Relaxed structures: amorphous Si70Y30 oxynitride with 49% N

A learned potential made each cell by melting and quenching, and DFT then relaxed it at 0 K.

A cell of the glass, with its volume free (N30O31Si29Y12), relaxed in r2SCAN+rVV10:
102
Lattice="10.79 0 0 0 10.79 0 0 0 10.79" pbc="T T T"
N 9.72 4.561 -0.001
Y 7.517 5.059 0.049
Si 10.608 3.183 0.218
Si 3.891 10.723 0.159
O 5.178 0.799 0.495
N 9.869 1.725 0.53
Si 10.253 6.028 0.633
Si 1.807 6.557 0.578
O 5.825 8.802 0.866
O 1.298 3.286 0.996
N 8.769 6.83 1.048
N 7.536 0.484 1.206
Si 3.92 5.333 1.171
N 3.8 3.614 1.437
N 5.545 5.758 1.489
O 3.375 9.872 1.504
Y 5.97 2.451 1.622
Si 9.091 0.909 1.742
N 0.698 5.949 1.745
N 3.072 6.792 1.817
Si 6.727 9.952 1.868
O 2.28 1.232 2.103
Si 2.423 2.911 2.175
O 7.997 9.03 2.209
N 7.611 4.246 2.332
O 10.126 10.514 2.299
Si 8.47 7.557 2.563
Y 4.815 7.878 2.695
Si 2.642 10.596 2.806
Si 6.452 5.347 2.85
O 8.855 1.815 3.039
O 10.261 3.772 3.152
O 9.967 7.996 3.241
N 5.696 9.944 3.167
N 1.538 9.48 3.429
N 7.08 6.886 3.51
Si 10.645 9.516 3.454
Si 8.704 4.07 3.622
Y 1.327 6.804 3.639
N 5.685 1.952 3.727
N 2.147 3.295 3.794
O 3.539 0.158 4.19
Si 5.286 0.378 4.219
Si 0.548 3.28 4.276
N 5.83 4.858 4.428
O 9.094 5.488 4.439
Si 8.981 1.741 4.673
O 8.283 0.327 4.896
Si 6.182 3.129 4.881
O 3.04 6.201 4.909
N 7.971 3.127 4.952
Si 6.447 6.372 5.108
O 10.426 9.713 5.106
N 10.622 2.001 5.176
O 0.631 4.622 5.342
O 5.184 7.421 5.415
Si 10.105 5.595 5.746
Y 3.234 4.121 5.796
N 10.694 7.161 5.773
O 8.047 8.819 5.829
N 5.831 0.103 5.888
Y 1.861 10.463 5.868
Si 3.655 7.178 6.087
O 2.702 8.489 6.09
Si 9.68 8.511 6.052
Si 7.478 10.407 6.117
N 5.097 2.847 6.184
O 7.234 6.146 6.487
Si 4.989 1.292 6.877
N 3.484 0.576 7.224
N 9.626 4.954 7.207
Y 0.05 2.982 7.38
O 2.136 3.439 7.518
N 8.089 0.233 7.566
N 3.43 6.406 7.581
Si 8.065 5.335 7.655
N 10.004 8.834 7.685
O 0.021 0.717 7.881
O 7.304 3.931 7.998
Y 1.212 7.563 7.98
Si 9.574 10.445 8.052
O 5.705 1.688 8.382
O 1.831 9.611 8.414
Si 3.164 10.534 8.648
Si 6.042 3.287 8.794
Si 4.149 5.892 9.041
O 8.009 6.273 8.991
N 4.785 4.321 9.05
O 0.545 2.755 9.544
O 6.986 9.079 9.46
O 5.249 7.019 9.617
N 4.298 9.634 9.643
Y 7.23 0.581 9.729
Y 2.769 3.223 9.7
O 9.416 10.286 9.729
Y 8.968 8.089 9.776
N 2.787 0.825 9.998
Si 5.559 8.563 10.003
Y 0.555 0.53 10.127
O 6.793 2.931 10.258
N 0.482 7.102 10.254
N 3.004 5.639 10.383

A cell of the glass, with its volume free (N28O30Si27Y12), relaxed in r2SCAN+rVV10:
97
Lattice="10.6818 0 0 0 10.6818 0 0 0 10.6818" pbc="T T T"
N 2.36 0.055 0.033
Y 8.346 1.518 0.141
O 3.76 7.835 0.244
N 10.538 4.668 0.262
N 6.737 7.624 0.337
Y 4.508 0.962 0.44
Y 1.58 8.315 0.517
O 6.685 10.461 0.526
Si 8.353 7.327 0.846
O 0.503 1.997 0.896
N 5.868 4.626 1.094
Si 1.451 0.693 1.304
O 8.16 3.157 1.535
N 8.631 5.862 1.641
O 0.31 10.1 1.571
N 3.893 2.724 1.772
Si 7.502 4.615 1.849
N 8.52 8.773 1.807
Si 10.347 5.305 1.89
N 0.742 6.629 1.948
Y 4.997 7.558 2.031
Si 4.464 4.263 2.117
Si 7.262 9.988 2.064
O 3.418 5.613 2.175
N 8.485 0.501 2.428
O 2.778 8.171 2.415
Si 9.627 9.864 2.504
N 2.316 0.709 2.755
Si 2.178 6.651 2.821
N 5.793 9.644 2.796
N 10.492 4.166 3.141
Si 3.334 1.988 3.267
O 7.587 4.571 3.524
Y 8.826 2.484 3.692
O 5.037 4.268 3.655
Y 1.743 9.469 4.046
O 10.117 9.485 3.978
N 4.706 1.363 4.193
N 2.465 3.145 4.223
O 4.973 6.872 4.173
Si 5.185 10.339 4.238
Si 0.767 3.574 4.373
N 2.086 6.967 4.466
O 8.032 7.079 4.458
Si 5.008 5.386 4.817
Si 7.808 5.558 4.807
O 3.905 9.504 4.791
O 10.591 2.358 5.095
O 7.246 2.577 5.08
Si 6 1.654 5.338
N 6.463 10.647 5.389
Y 8.333 8.942 5.501
Si 2.82 3.889 5.738
O 6.415 5.372 5.682
Si 1.208 6.276 5.664
N 1.166 4.575 5.806
O 10.425 6.904 5.919
O 8.802 4.97 5.992
N 3.887 5.164 6.021
Y 3.881 7.74 6.086
O 1.413 9.377 6.129
O 9.574 10.412 6.596
O 5.878 8.374 6.828
O 5.487 1.983 6.932
Si 9.453 6.116 6.97
N 2.866 2.928 7.12
O 1.954 6.833 7.079
Si 0.354 10.039 7.176
Y 0.47 2.532 7.437
N 8.439 7.351 7.505
Y 6.025 10.353 7.615
Y 6.422 6.262 7.831
Si 4.181 2.298 7.94
N 1.19 0.557 8.047
O 10.152 5.344 8.245
Si 1.466 7.823 8.34
N 0.049 8.743 8.322
Y 2.885 5.049 8.471
N 4.394 6.688 8.502
N 2.767 8.936 8.671
N 4.029 0.836 8.769
Si 9.113 8.32 8.771
Si 2.498 0.024 8.98
O 4.581 3.561 9.118
N 7.965 9.57 9.103
O 6.98 4.695 9.24
O 1.509 3.387 9.336
O 9.794 2.438 9.447
Si 4.104 8.05 9.375
O 5.296 9.243 9.473
N 1.402 6.636 9.567
Si 10.53 5.946 9.791
Si 5.972 3.838 10.107
N 9.454 7.288 10.172
Si 6.78 9.074 10.195
O 6.326 2.247 10.347
Si 0.297 3.136 10.372

A cell of the glass, with its volume free (N30O31Si29Y12), relaxed in r2SCAN+rVV10:
102
Lattice="10.944 0 0 0 10.944 0 0 0 10.944" pbc="T T T"
Y 2.842 7.291 0.013
O 2.095 9.372 -0.001
Si 3.68 2.11 0.113
N 0.874 6.119 0.688
Si 9.254 9.097 0.658
O 7.683 9.443 0.814
N 9.724 7.507 0.943
O 4.851 8.357 1.024
N 0.764 1.661 1.207
N 6.223 1.135 1.301
N 9.079 2.441 1.392
Y 7.104 4.936 1.505
N 3.832 2.522 1.697
O 9.992 10.101 1.696
Y 1.221 10.511 1.685
Y 2.443 4.325 1.839
O 3.776 6.231 1.833
Si 0.26 7.222 1.861
Y 8.149 0.449 2.177
Si 10.623 2.486 2.215
Si 4.873 7.327 2.299
O 1.372 8.31 2.31
Si 5.258 2.042 2.431
N 0.222 4.027 2.631
O 6.37 6.753 2.673
O 6.241 3.383 2.781
O 8.546 5.175 3.089
O 10.588 6.644 3.248
Si 10.144 5.051 3.419
N 10.581 1.519 3.699
O 3.463 4.308 3.709
O 4.315 8.047 3.726
O 5.248 1.249 3.849
O 1.749 10.726 3.86
N 7.931 0.535 4.435
Y 7.983 6.965 4.406
Y 2.189 8.644 4.45
Si 0.873 0.841 4.715
O 1.968 6.377 4.666
Si 9.349 1.334 4.93
Y 6.623 2.569 4.86
Si 3.199 5.185 4.97
N 10.193 5.112 5.144
O 0.305 8.608 5.233
Si 4.768 7.758 5.351
O 6.325 8.197 5.36
O 8.693 8.925 5.54
O 1.979 1.698 5.585
N 8.789 2.749 5.592
N 4.622 6.07 5.559
Si 0.802 5.627 5.664
N 10.529 0.222 5.833
N 7.465 5.274 5.939
Y 6.968 10.262 5.946
O 5.048 3.683 5.971
N 1.998 4.441 5.987
Si 10.164 9.438 5.973
Si 8.989 4.309 6.138
N 3.696 8.591 6.326
Si 5.81 5.142 6.356
Si 2.045 2.911 6.685
O 0.428 6.597 6.871
N 6.083 1.861 7.358
O 0.581 2.623 7.439
Si 4.984 3.136 7.6
O 10.204 9.242 7.644
O 8.222 0.303 7.709
N 9.406 4.369 7.775
N 3.283 3.087 7.901
Si 3.528 8.276 8.03
N 5.667 4.785 8.069
Y 10.43 0.619 8.196
Si 0.893 6.53 8.419
Si 7.185 1.291 8.472
Si 10.781 3.742 8.457
N 2.154 7.543 8.69
N 1.103 4.836 8.826
Y 7.948 5.698 8.822
O 7.944 8.041 8.846
O 3.557 9.823 8.756
N 4.882 7.523 8.871
Si 9.531 8.41 8.907
Si 2.644 4.129 9.252
Si 5.04 5.865 9.343
N 10.321 6.921 9.25
N 1.228 0.513 9.524
O 6.37 0.26 9.594
N 10.457 2.611 9.754
N 7.708 2.303 9.868
Si 2.571 10.498 9.869
N 3.639 5.238 9.987
O 9.716 9.564 10.063
O 5.041 2.498 10.168
Y 6.081 8.972 10.242
O 6.323 5.88 10.433
Si 0.943 1.902 10.507
N 2.303 2.961 10.455
Si 6.32 1.574 10.678
Si 9.077 3.064 10.745
O 3.532 0.492 10.824
N 9.063 4.853 10.762
Si 10.248 6.15 10.851

A cell of the glass, with its volume free (N30O31Si29Y12), relaxed in r2SCAN+rVV10:
102
Lattice="10.8997 0 0 0 10.8997 0 0 0 10.8997" pbc="T T T"
O 0.108 3.624 0.08
N 2.74 9.954 0.133
O 1.854 1.762 0.244
Si 1.439 8.695 0.156
Y 10.04 1.601 0.422
O 6.653 3.541 0.391
N 9.344 7.78 0.353
O 6.283 8.145 0.394
O 8.824 10.443 0.373
Si 4.012 5.273 0.758
Si 2.215 0.428 1.131
Y 4.337 8.646 1.396
O 3.471 6.647 1.488
O 5.599 10.496 1.608
O 0.586 0.154 1.714
Y 7.519 9.279 1.672
N 1.338 8.46 1.834
O 5.616 1.93 1.862
Si 6.016 3.498 1.874
Si 9.45 7.173 1.946
N 10.394 5.773 1.967
N 4.707 4.492 2.115
O 8.97 2.037 2.196
O 7.847 6.915 2.342
N 3.148 0.654 2.515
Si 0.297 9.547 2.527
Si 4.835 0.666 2.599
O 7.229 3.866 2.83
N 9.718 8.644 2.978
O 0.799 3.402 3.056
Si 10.693 4.664 3.25
Y 1.947 6.7 3.343
Si 8.393 2.923 3.421
N 6.035 8.607 3.351
Si 6.839 7.099 3.632
Si 4.75 4.809 3.864
O 0.607 10.201 3.972
O 9.407 4.025 4.07
Y 1.199 1.604 4.202
N 5.427 0.462 4.259
O 5.074 3.185 4.307
N 5.976 5.882 4.262
O 0.32 5.674 4.445
N 3.303 5.326 4.539
Si 9.018 8.768 4.626
Si 6.263 9.809 4.573
N 8.011 10.18 4.601
N 7.663 2.063 4.721
O 8.004 7.489 4.833
O 10.132 1.222 4.883
N 2.097 8.191 4.942
Si 5.959 1.997 4.954
Si 8.658 0.759 5.252
Si 0.875 9.228 5.292
N 10.175 8.734 5.899
O 5.747 9.15 5.963
O 1.523 10.513 6.149
Si 3.444 5.582 6.204
Y 3.604 9.16 6.336
O 1.416 2.467 6.403
Y 10.234 5.323 6.362
Y 6.229 6.637 6.47
O 5.917 2.216 6.586
O 8.479 0.688 6.896
N 4.857 4.854 6.876
N 8.039 5.266 6.933
O 3.831 7.093 6.879
N 2.098 5.104 7.175
O 10.068 3.262 7.256
Si 5.082 3.354 7.532
Si 2.294 3.468 7.49
Y 7.951 3.057 7.611
Si 0.326 2.239 7.708
O 3.652 2.626 7.657
Si 10.093 8.402 7.689
Si 1.324 10.395 7.824
O 0.764 8.843 7.921
N 0.028 0.623 8.116
N 9.835 6.812 8.224
N 2.918 10.326 8.234
Si 9.197 0.305 8.359
Si 8.193 6.15 8.409
N 6.864 7.216 8.61
N 9.15 9.496 8.698
N 1.345 3.014 8.821
N 6.049 3.305 8.917
Y 3.063 6.363 9.046
N 8.564 1.475 9.408
Si 3.816 9.919 9.581
N 8.184 5.028 9.723
N 4.296 8.248 9.672
O 5.061 0.03 9.758
Si 5.804 7.417 9.899
Si 6.546 4.569 9.99
O 1.454 7.291 10.233
Y 6.467 1.402 10.373
N 5.27 5.746 10.404
Si 9.537 9.224 10.392
O 0.231 9.633 10.445
Si 1.658 3.303 10.485
Y 10.33 5.732 10.479
N 2.821 4.508 10.689

A cell of the glass, with its volume free (N29O30Si27Y13), relaxed in r2SCAN+rVV10:
99
Lattice="10.8421 0 0 0 10.8421 0 0 0 10.8421" pbc="T T T"
O 7.208 0.281 0.017
O 4.104 2.684 0.043
O 4.92 5.136 0.061
Y 7.087 2.574 0.194
Y 1.26 9.82 0.239
O 3.362 8.616 0.428
O 7.781 4.611 0.561
Si 2.985 1.619 0.677
N 1.316 2.207 0.86
O 9.238 2.26 1.005
N 10.324 8.556 1.03
Si 1.598 3.904 1.073
N 0.249 4.986 1.26
Si 7.062 10.731 1.592
Si 10.626 1.758 1.691
O 6.047 9.457 1.763
O 10.768 0.124 1.919
O 6.353 6.815 1.865
O 2.296 6.893 1.863
Si 3.076 8.361 2.002
Y 9.117 4.261 2.228
Y 4.36 5.702 2.158
N 6.391 1.267 2.287
N 3.47 1.405 2.327
Si 9.891 9.553 2.309
O 8.393 10.18 2.346
N 2.455 4.384 2.522
Si 1.295 5.732 2.467
N 2.13 9.591 2.593
Si 5.944 8.142 2.678
N 4.317 7.894 3.077
Si 4.999 1.144 3.167
N 10.605 2.594 3.161
O 8.896 6.307 3.164
Si 2.748 0.105 3.306
N 10.127 8.768 3.884
O 7.623 3.815 4.035
N 0.711 6.187 3.953
Si 10.09 7.026 4.036
O 5.159 5.334 4.139
O 6.831 8.156 4.116
O 1.62 0.9 4.24
N 4.215 10.831 4.227
O 5.126 2.472 4.294
Y 2.748 2.98 4.3
Si 0.133 1.708 4.505
Y 7.501 5.922 4.855
Si 6.563 3.025 4.952
N 9.967 0.495 5.128
Y 3.851 8.625 5.231
Si 10.01 9.592 5.397
O 9.584 6.554 5.549
O 7.181 1.579 5.567
Si 7.016 8.825 5.637
N 0.606 2.818 5.701
Si 4.67 5.314 5.706
N 3.091 4.7 5.91
N 8.328 9.785 5.945
Si 8.507 0.654 6.032
Y 0.506 5.147 5.982
O 5.668 9.559 6.052
N 5.999 4.114 6.21
N 4.793 6.833 6.42
Y 4.787 0.74 6.555
O 7.259 7.511 6.569
N 0.241 9.007 6.675
N 3.072 2.148 6.763
O 2.967 10.053 6.789
Si 1.373 2.161 7.078
O 8.539 3.956 7.124
Si 3.125 3.754 7.325
Si 1.467 10.008 7.475
N 8.734 1.007 7.672
Si 6.891 4.234 7.737
Si 5.974 7.079 7.67
N 0.842 0.738 7.845
O 0.761 6.314 7.814
O 1.511 3.688 7.905
Si 0.447 7.896 8.127
Si 8.62 2.67 8.225
N 6.677 5.722 8.38
O 5.323 0.126 8.494
O 4.117 4.127 8.541
Si 10.18 0.861 8.762
N 7.033 2.922 8.812
N 1.662 8.921 8.804
N 5.736 8.184 8.9
Y 7.229 10.036 8.963
N 10.058 2.595 9.121
O 10.129 7.64 9.268
Y 3.963 9.417 9.293
Y 0.244 4.751 9.565
N 9.972 10.334 9.727
Si 3.842 4.175 10.162
O 7.988 8.439 10.382
Si 9.56 8.781 10.381
N 2.246 4.525 10.462
Y 6.828 6.484 10.506
O 2.952 0.331 10.575

A cell of the glass, with its volume free (N30O31Si29Y12), relaxed in r2SCAN+rVV10:
102
Lattice="11.0075 0 0 0 11.0075 0 0 0 11.0075" pbc="T T T"
O 6.866 4.605 0.21
O 7.697 8.129 0.232
Si 7.023 1 0.277
N 4.024 5.488 0.277
N 8.157 10.722 0.353
Y 10.528 7.581 0.48
O 1.61 4.365 0.592
O 1.645 7.051 0.61
O 9.534 5.581 0.692
O 4.996 8.658 0.665
N 10.132 3.028 0.809
Si 2.455 5.724 0.987
O 0.552 9.516 1.114
Y 10.626 0.484 1.158
Si 7.897 9.352 1.308
N 6.718 2.058 1.54
Si 0.723 3.282 1.527
Si 6.82 3.749 1.638
Si 9.597 4.361 1.813
N 1.522 1.924 2.046
Si 4.609 5.469 1.957
O 5.646 6.804 2.038
O 9.3 8.883 2.056
Si 5.287 8.504 2.451
Y 1.892 8.647 2.461
N 8.154 4.196 2.635
N 3.057 5.899 2.623
N 6.779 9.419 2.587
N 5.498 4.219 2.657
N 10.978 4.274 2.828
O 3.943 9.378 2.789
N 0.033 7.13 3.064
O 9.975 0.777 3.318
Si 2.055 1.406 3.535
Si 9.817 8.194 3.484
Y 5.583 2.009 3.572
O 3.679 1.149 3.809
Si 0.07 5.626 3.887
N 1.463 10.83 3.961
Y 7.09 5.557 4.134
O 8.344 7.652 4.051
N 5.681 7.98 4.232
Si 7.133 8.821 4.192
Si 2.831 6.15 4.344
O 10.31 9.351 4.462
Si 10.823 10.904 4.46
Y 9.631 2.578 4.575
O 1.628 2.544 4.687
O 9.727 5.5 4.779
N 2.978 7.811 4.789
N 1.461 5.299 4.856
Y 3.395 10.124 5.015
N 4.342 5.661 5.119
N 7.057 1.386 5.304
Si 4.566 7.376 5.356
O 7.626 9.764 5.381
O 7.998 3.835 5.487
Si 1.632 3.809 5.714
N 10.487 0.772 5.84
O 5.411 3.371 5.752
Si 6.921 2.834 6.156
O 7.143 6.152 6.264
Si 6.847 10.965 6.259
O 0.078 3.602 6.385
Si 4.375 4.518 6.426
N 5.24 10.427 6.385
N 2.863 3.912 6.844
Y 9.289 5.976 6.817
N 5.115 7.675 6.931
O 10.79 7.414 7.062
Si 10.631 0.352 7.465
Si 6.115 6.398 7.52
O 3.213 9.483 7.506
Si 4.888 9.242 7.561
N 7.472 0.096 7.845
O 7.246 2.835 7.753
Si 10.637 3.238 7.925
N 5.05 5.105 7.899
N 9.987 9.925 8.037
N 1.356 0.431 8.105
N 9.763 1.809 8.183
Si 10.773 8.471 8.275
Si 8.041 1.53 8.4
O 9.784 4.528 8.413
O 7.173 6.749 8.729
Si 2.193 10.017 8.677
O 1.02 3.175 8.788
O 1.245 8.732 8.973
Y 3.242 4.336 9.144
N 5.583 9.025 9.122
Y 8.045 9.27 9.162
Si 1.549 1.669 9.309
O 9.827 7.783 9.449
N 3.185 2.175 9.693
O 7.682 1.896 10.002
N 3.255 10.366 10.04
Y 8.76 3.973 10.244
Si 3.931 0.889 10.319
Si 4.851 9.717 10.438
O 0.708 1.171 10.528
Y 6.038 6.76 10.656
N 5.427 0.355 10.839
